Relaxed crystal structures

SrPdGe3 (I4mm), relaxed in r2SCAN+rVV10:
{"group": "I4mm", "cell": {"a": 4.465, "c": 10.23}, "sites": [["Sr", "2a", 0, 0, 0], ["Pd", "2a", 0, 0, 0.3565], ["Ge", "2a", 0, 0, 0.6], ["Ge", "4b", 0, 0.5, 0.2451]]}

Sr2PtGe (P21/m), relaxed in r2SCAN+rVV10:
{"group": "P2_1/m", "cell": {"a": 5.709, "b": 4.593, "c": 8.741, "beta": 101.85}, "sites": [["Sr", "2e", 0.2116, 0.25, 0.4299], ["Sr", "2e", 0.7244, 0.25, 0.9242], ["Pt", "2e", 0.1789, 0.25, 0.7733], ["Ge", "2e", 0.6745, 0.25, 0.271]]}

Sr2PtGe (Cmcm), relaxed in r2SCAN+rVV10:
{"group": "Cmcm", "cell": {"a": 9.187, "b": 7.482, "c": 5.804}, "sites": [["Sr", "8g", 0.1778, 0.6565, 0.25], ["Pt", "4a", 0, 0, 0], ["Ge", "4c", 0, 0.2827, 0.25]]}

SrIr2Ge2 (I4/mmm), relaxed in r2SCAN+rVV10:
{"group": "I4/mmm", "cell": {"a": 4.186, "c": 10.707}, "sites": [["Sr", "2a", 0, 0, 0], ["Ir", "4d", 0, 0.5, 0.25], ["Ge", "4e", 0, 0, 0.3699]]}

SrCoGe3 (I4mm), relaxed in r2SCAN+rVV10:
{"group": "I4mm", "cell": {"a": 4.334, "c": 9.869}, "sites": [["Sr", "2a", 0, 0, 0], ["Co", "2a", 0, 0, 0.3448], ["Ge", "2a", 0, 0, 0.5764], ["Ge", "4b", 0, 0.5, 0.2501]]}

SrAu2Ge2 (I4/mmm), relaxed in r2SCAN+rVV10:
{"group": "I4/mmm", "cell": {"a": 4.517, "c": 10.335}, "sites": [["Sr", "2a", 0, 0, 0], ["Au", "4d", 0, 0.5, 0.25], ["Ge", "4e", 0, 0, 0.3795]]}
